Relaxed structures from a DFT study of Al at the Σ5 (001) twist grain boundary in fcc Rh

They can include metastable forms and reference structures, such as a clean host or a free molecule. Learned potentials proposed many of the starting structures, and made any amorphous part.

A slab (AlRh149), relaxed in r2SCAN with the first 20 atoms held:
150
Lattice="6.0093 6.0093 0 -6.0093 6.0093 0 0 0 39.71" pbc="T T F"
Rh 0.605 3.029 19.661
Rh -1.831 4.188 19.656
Rh 4.178 4.187 19.656
Rh -4.195 5.39 19.652
Rh 1.814 5.39 19.652
Rh -3.036 7.826 19.664
Rh 2.973 7.825 19.664
Rh 0.605 9.038 19.661
Rh -0.605 6.606 19.913
Rh 5.404 6.606 19.913
Rh -3.582 3.59 21.702
Rh 2.427 3.589 21.702
Rh -1.147 4.804 21.945
Rh -2.357 7.175 21.948
Rh 3.652 7.175 21.948
Rh -1.147 10.813 21.945
Rh 0.012 2.368 21.956
Rh -4.791 6.016 21.954
Rh 1.218 6.016 21.954
Rh 0.012 8.377 21.956
Rh 1.195 1.204 6.49
Rh -1.209 2.406 6.49
Rh 2.397 3.608 6.49
Rh -0.007 4.81 6.49
Rh -2.41 6.012 6.49
Rh 3.599 6.012 6.49
Rh 1.195 7.213 6.49
Rh -1.209 8.415 6.49
Rh 2.397 9.617 6.49
Rh -0.007 10.819 6.49
Rh 0.594 3.006 8.311
Rh -1.81 4.209 8.311
Rh 4.199 4.209 8.311
Rh -4.214 5.41 8.311
Rh 1.796 5.41 8.311
Rh -0.608 6.612 8.311
Rh 5.402 6.612 8.311
Rh -3.011 7.814 8.311
Rh 2.998 7.814 8.311
Rh 0.595 9.016 8.311
Rh 1.194 1.203 10.218
Rh -1.208 2.406 10.218
Rh 2.397 3.607 10.216
Rh -0.008 4.809 10.218
Rh -2.41 6.012 10.218
Rh 3.599 6.013 10.218
Rh 1.194 7.212 10.218
Rh -1.208 8.415 10.218
Rh 2.397 9.617 10.216
Rh -0.008 10.819 10.218
Rh 0.593 3.006 12.126
Rh -1.81 4.208 12.126
Rh 4.2 4.208 12.126
Rh -4.214 5.411 12.126
Rh 1.795 5.411 12.126
Rh -0.608 6.612 12.131
Rh 5.401 6.612 12.131
Rh -3.012 7.813 12.126
Rh 2.997 7.813 12.126
Rh 0.593 9.015 12.126
Rh 1.194 1.209 14.024
Rh -1.216 2.405 14.025
Rh 2.395 3.607 14.022
Rh -0.002 4.809 14.025
Rh -2.412 6.004 14.025
Rh 3.597 6.004 14.025
Rh 1.194 7.218 14.024
Rh -1.216 8.414 14.025
Rh 2.395 9.616 14.022
Rh -0.002 10.819 14.025
Rh 0.584 3.002 15.923
Rh -1.804 4.208 15.922
Rh 4.206 4.208 15.922
Rh -4.217 5.417 15.924
Rh 1.792 5.417 15.924
Rh -0.61 6.612 15.922
Rh 5.399 6.611 15.922
Rh -3.011 7.805 15.924
Rh 2.998 7.805 15.924
Rh 0.584 9.012 15.923
Rh 1.18 1.198 17.842
Rh -1.208 2.392 17.84
Rh 2.393 3.604 17.8
Rh -0.014 4.82 17.837
Rh -2.399 6.014 17.839
Rh 3.61 6.014 17.839
Rh 1.18 7.208 17.841
Rh -1.207 8.401 17.84
Rh 2.393 9.613 17.8
Rh -0.014 10.829 17.837
Rh -0.571 0.583 23.809
Rh -1.784 2.992 23.771
Rh 0.643 4.186 23.772
Rh -2.977 5.379 23.771
Rh 3.031 5.382 23.77
Rh -0.571 6.592 23.809
Rh -4.172 7.806 23.774
Rh 1.837 7.809 23.774
Rh -1.786 9.001 23.771
Rh 0.641 10.195 23.772
Rh 0.034 2.392 25.688
Rh -3.576 3.589 25.682
Rh 2.434 3.589 25.683
Rh -1.174 4.783 25.687
Rh -4.773 5.986 25.688
Rh 1.24 5.991 25.687
Rh -2.383 7.196 25.688
Rh 3.63 7.201 25.688
Rh 0.029 8.405 25.688
Rh -1.179 10.796 25.688
Rh -0.572 0.585 27.586
Rh -1.781 2.976 27.576
Rh 0.628 4.198 27.584
Rh -2.97 5.394 27.584
Rh 3.045 5.386 27.576
Rh -0.573 6.594 27.586
Rh -4.191 7.802 27.576
Rh 1.824 7.795 27.584
Rh -1.774 8.991 27.583
Rh 0.636 10.212 27.576
Rh 0.031 2.389 29.492
Rh -3.578 3.59 29.488
Rh 2.431 3.59 29.489
Rh -1.173 4.798 29.495
Rh -4.778 5.99 29.492
Rh 1.224 5.995 29.496
Rh -2.371 7.193 29.496
Rh 3.631 7.199 29.492
Rh 0.026 8.391 29.494
Rh -1.179 10.8 29.492
Rh -0.574 0.585 31.394
Rh -1.763 3.002 31.4
Rh 0.621 4.202 31.39
Rh -2.967 5.4 31.392
Rh 3.019 5.406 31.401
Al -0.574 6.594 31.393
Rh -4.167 7.783 31.401
Rh 1.819 7.789 31.392
Rh -1.769 8.987 31.39
Rh 0.614 10.187 31.399
Rh 0.045 2.39 33.214
Rh -3.579 3.59 33.213
Rh 2.431 3.59 33.211
Rh -1.161 4.825 33.208
Rh -4.78 5.975 33.212
Rh 1.195 6.006 33.211
Rh -2.344 7.183 33.211
Rh 3.632 7.214 33.212
Rh 0.013 8.364 33.208
Rh -1.193 10.798 33.214

A slab (AlRh150), relaxed in r2SCAN with the first 20 atoms held:
151
Lattice="6.0093 6.0093 0 -6.0093 6.0093 0 0 0 39.71" pbc="T T F"
Rh 0.605 3.029 19.661
Rh -1.831 4.188 19.656
Rh 4.178 4.187 19.656
Rh -4.195 5.39 19.652
Rh 1.814 5.39 19.652
Rh -3.036 7.826 19.664
Rh 2.973 7.825 19.664
Rh 0.605 9.038 19.661
Rh -0.605 6.606 19.913
Rh 5.404 6.606 19.913
Rh -3.582 3.59 21.702
Rh 2.427 3.589 21.702
Rh -1.147 4.804 21.945
Rh -2.357 7.175 21.948
Rh 3.652 7.175 21.948
Rh -1.147 10.813 21.945
Rh 0.012 2.368 21.956
Rh -4.791 6.016 21.954
Rh 1.218 6.016 21.954
Rh 0.012 8.377 21.956
Rh 1.191 1.201 6.488
Rh -1.212 2.403 6.488
Rh 2.393 3.605 6.488
Rh -0.01 4.807 6.488
Rh -2.414 6.009 6.488
Rh 3.596 6.009 6.488
Rh 1.191 7.21 6.488
Rh -1.212 8.412 6.488
Rh 2.393 9.614 6.488
Rh -0.01 10.816 6.488
Rh 0.591 3.004 8.309
Rh -1.814 4.206 8.309
Rh 4.196 4.206 8.309
Rh -4.217 5.407 8.31
Rh 1.792 5.407 8.31
Rh -0.611 6.609 8.31
Rh 5.398 6.609 8.31
Rh -3.015 7.811 8.31
Rh 2.994 7.811 8.31
Rh 0.591 9.013 8.309
Rh 1.191 1.2 10.216
Rh -1.211 2.403 10.217
Rh 2.393 3.605 10.215
Rh -0.011 4.806 10.217
Rh -2.414 6.01 10.217
Rh 3.596 6.01 10.216
Rh 1.191 7.209 10.216
Rh -1.211 8.412 10.217
Rh 2.393 9.614 10.215
Rh -0.011 10.816 10.217
Rh 0.59 3.004 12.125
Rh -1.812 4.206 12.125
Rh 4.197 4.206 12.125
Rh -4.217 5.409 12.125
Rh 1.792 5.409 12.125
Rh -0.611 6.61 12.129
Rh 5.398 6.61 12.129
Rh -3.015 7.81 12.125
Rh 2.995 7.81 12.125
Rh 0.59 9.013 12.125
Rh 1.192 1.207 14.023
Rh -1.218 2.403 14.024
Rh 2.393 3.605 14.021
Rh -0.005 4.807 14.024
Rh -2.414 6.002 14.024
Rh 3.595 6.002 14.024
Rh 1.192 7.217 14.023
Rh -1.218 8.412 14.024
Rh 2.393 9.614 14.021
Rh -0.004 10.817 14.024
Rh 0.582 3.001 15.922
Rh -1.805 4.207 15.921
Rh 4.204 4.207 15.922
Rh -4.219 5.416 15.923
Rh 1.791 5.416 15.923
Rh -0.612 6.61 15.921
Rh 5.398 6.61 15.922
Rh -3.013 7.804 15.923
Rh 2.996 7.804 15.923
Rh 0.582 9.011 15.922
Rh 1.179 1.198 17.841
Rh -1.208 2.391 17.84
Rh 2.392 3.603 17.8
Rh -0.014 4.819 17.837
Rh -2.4 6.013 17.839
Rh 3.609 6.013 17.838
Rh 1.179 7.207 17.841
Rh -1.208 8.4 17.84
Rh 2.393 9.613 17.8
Rh -0.014 10.829 17.837
Rh -0.572 0.583 23.81
Rh -1.784 2.991 23.772
Rh 0.644 4.184 23.771
Rh -2.975 5.379 23.77
Rh 3.032 5.38 23.769
Rh -0.569 6.591 23.808
Rh -4.171 7.808 23.774
Rh 1.838 7.81 23.773
Rh -1.784 9 23.772
Rh 0.644 10.197 23.772
Rh 0.032 2.393 25.685
Rh -3.574 3.59 25.685
Rh 2.436 3.588 25.686
Rh -1.17 4.783 25.684
Rh -4.769 5.99 25.686
Rh 1.241 5.99 25.686
Rh -2.379 7.196 25.685
Rh 3.627 7.195 25.685
Rh 0.032 8.404 25.685
Rh -1.174 10.791 25.685
Rh -0.572 0.581 27.585
Rh -1.772 2.982 27.579
Rh 0.636 4.193 27.583
Rh -2.966 5.394 27.582
Rh 3.04 5.389 27.582
Rh -0.568 6.595 27.585
Rh -4.179 7.794 27.582
Rh 1.825 7.798 27.583
Rh -1.772 8.991 27.582
Rh 0.629 10.206 27.582
Rh 0.036 2.394 29.481
Rh -3.579 3.581 29.477
Rh 2.441 3.587 29.501
Rh -1.178 4.794 29.482
Rh -4.775 5.992 29.489
Rh 1.234 5.992 29.489
Rh -2.372 7.2 29.506
Rh 3.643 7.189 29.483
Rh 0.025 8.398 29.506
Rh -1.172 10.793 29.506
Rh -0.565 0.596 31.38
Rh -1.771 2.988 31.386
Rh 0.62 4.192 31.378
Rh -2.98 5.379 31.378
Rh 3.032 5.39 31.406
Rh -0.567 6.593 31.407
Rh -4.174 7.794 31.405
Rh 1.847 7.79 31.379
Rh -1.772 8.998 31.443
Rh 0.632 10.199 31.405
Rh 0.015 2.378 33.214
Rh -3.558 3.597 33.214
Rh -1.163 4.773 33.214
Rh -4.777 5.992 33.22
Rh 1.233 5.992 33.219
Rh 3.629 7.211 33.214
Rh 2.382 3.602 33.261
Rh -2.386 7.144 33.258
Rh 0.083 8.382 33.26
Rh -1.156 10.849 33.259
Al -1.772 8.996 34.714

A slab (Rh150), relaxed in r2SCAN with the first 20 atoms held:
150
Lattice="6.0093 6.0093 0 -6.0093 6.0093 0 0 0 39.71" pbc="T T F"
Rh 0.605 3.029 19.661
Rh -1.831 4.188 19.656
Rh 4.178 4.187 19.656
Rh -4.195 5.39 19.652
Rh 1.814 5.39 19.652
Rh -3.036 7.826 19.664
Rh 2.973 7.825 19.664
Rh 0.605 9.038 19.661
Rh -0.605 6.606 19.913
Rh 5.404 6.606 19.913
Rh -3.582 3.59 21.702
Rh 2.427 3.589 21.702
Rh -1.147 4.804 21.945
Rh -2.357 7.175 21.948
Rh 3.652 7.175 21.948
Rh -1.147 10.813 21.945
Rh 0.012 2.368 21.956
Rh -4.791 6.016 21.954
Rh 1.218 6.016 21.954
Rh 0.012 8.377 21.956
Rh 1.181 1.193 6.486
Rh -1.222 2.395 6.486
Rh 2.383 3.597 6.486
Rh -0.02 4.799 6.486
Rh -2.424 6.001 6.486
Rh 3.586 6.001 6.486
Rh 1.181 7.202 6.486
Rh -1.222 8.404 6.486
Rh 2.383 9.606 6.486
Rh -0.021 10.808 6.486
Rh 0.581 2.996 8.307
Rh -1.823 4.198 8.307
Rh 4.186 4.199 8.307
Rh -4.227 5.4 8.307
Rh 1.782 5.4 8.307
Rh -0.621 6.602 8.307
Rh 5.388 6.602 8.307
Rh -3.025 7.804 8.307
Rh 2.984 7.804 8.307
Rh 0.581 9.005 8.307
Rh 1.182 1.193 10.214
Rh -1.221 2.396 10.214
Rh 2.384 3.598 10.213
Rh -0.02 4.799 10.214
Rh -2.423 6.003 10.214
Rh 3.587 6.003 10.214
Rh 1.182 7.202 10.214
Rh -1.221 8.405 10.214
Rh 2.384 9.607 10.213
Rh -0.02 10.809 10.215
Rh 0.582 2.998 12.123
Rh -1.82 4.2 12.123
Rh 4.189 4.2 12.123
Rh -4.225 5.402 12.123
Rh 1.784 5.402 12.123
Rh -0.619 6.604 12.127
Rh 5.39 6.603 12.127
Rh -3.023 7.804 12.123
Rh 2.987 7.804 12.123
Rh 0.582 9.007 12.123
Rh 1.186 1.202 14.022
Rh -1.224 2.398 14.023
Rh 2.387 3.6 14.019
Rh -0.011 4.803 14.023
Rh -2.421 5.997 14.022
Rh 3.589 5.997 14.022
Rh 1.185 7.212 14.022
Rh -1.224 8.407 14.023
Rh 2.387 9.61 14.019
Rh -0.011 10.812 14.023
Rh 0.578 2.998 15.921
Rh -1.81 4.204 15.921
Rh 4.2 4.204 15.921
Rh -4.223 5.412 15.922
Rh 1.786 5.412 15.922
Rh -0.616 6.607 15.921
Rh 5.393 6.607 15.921
Rh -3.017 7.801 15.922
Rh 2.992 7.801 15.922
Rh 0.578 9.007 15.921
Rh 1.177 1.196 17.841
Rh -1.21 2.389 17.839
Rh 2.39 3.602 17.799
Rh -0.017 4.817 17.836
Rh -2.403 6.011 17.838
Rh 3.607 6.011 17.838
Rh 1.177 7.205 17.841
Rh -1.21 8.399 17.839
Rh 2.39 9.611 17.8
Rh -0.017 10.827 17.836
Rh -0.569 0.582 23.81
Rh -1.783 2.991 23.772
Rh 0.646 4.186 23.772
Rh -2.975 5.379 23.771
Rh 3.035 5.379 23.771
Rh -0.569 6.591 23.81
Rh -4.17 7.808 23.774
Rh 1.84 7.808 23.775
Rh -1.783 9 23.772
Rh 0.646 10.195 23.772
Rh 0.035 2.394 25.686
Rh -3.57 3.588 25.687
Rh 2.439 3.588 25.687
Rh -1.169 4.782 25.686
Rh -4.766 5.989 25.686
Rh 1.244 5.989 25.686
Rh -2.376 7.195 25.687
Rh 3.633 7.195 25.687
Rh 0.035 8.403 25.686
Rh -1.169 10.791 25.686
Rh -0.565 0.583 27.586
Rh -1.767 2.98 27.582
Rh 0.637 4.194 27.582
Rh -2.964 5.39 27.583
Rh 3.046 5.39 27.583
Rh -0.565 6.592 27.586
Rh -4.177 7.794 27.582
Rh 1.833 7.794 27.582
Rh -1.767 8.99 27.582
Rh 0.637 10.203 27.582
Rh 0.037 2.386 29.495
Rh -3.569 3.587 29.491
Rh 2.44 3.587 29.491
Rh -1.165 4.788 29.495
Rh -4.77 5.99 29.495
Rh 1.239 5.991 29.495
Rh -2.368 7.193 29.495
Rh 3.641 7.193 29.495
Rh 0.037 8.395 29.495
Rh -1.165 10.798 29.495
Rh -0.564 0.582 31.401
Rh -1.765 2.987 31.399
Rh 0.638 4.187 31.399
Rh -2.968 5.39 31.4
Rh 3.041 5.39 31.399
Rh -0.564 6.591 31.402
Rh -4.168 7.793 31.399
Rh 1.841 7.793 31.4
Rh -1.765 8.996 31.399
Rh 0.638 10.196 31.399
Rh 0.038 2.385 33.22
Rh -3.568 3.587 33.221
Rh 2.441 3.587 33.221
Rh -1.165 4.788 33.222
Rh -4.771 5.99 33.22
Rh 1.24 5.99 33.222
Rh -2.366 7.193 33.222
Rh 3.644 7.193 33.22
Rh 0.038 8.395 33.222
Rh -1.164 10.798 33.22
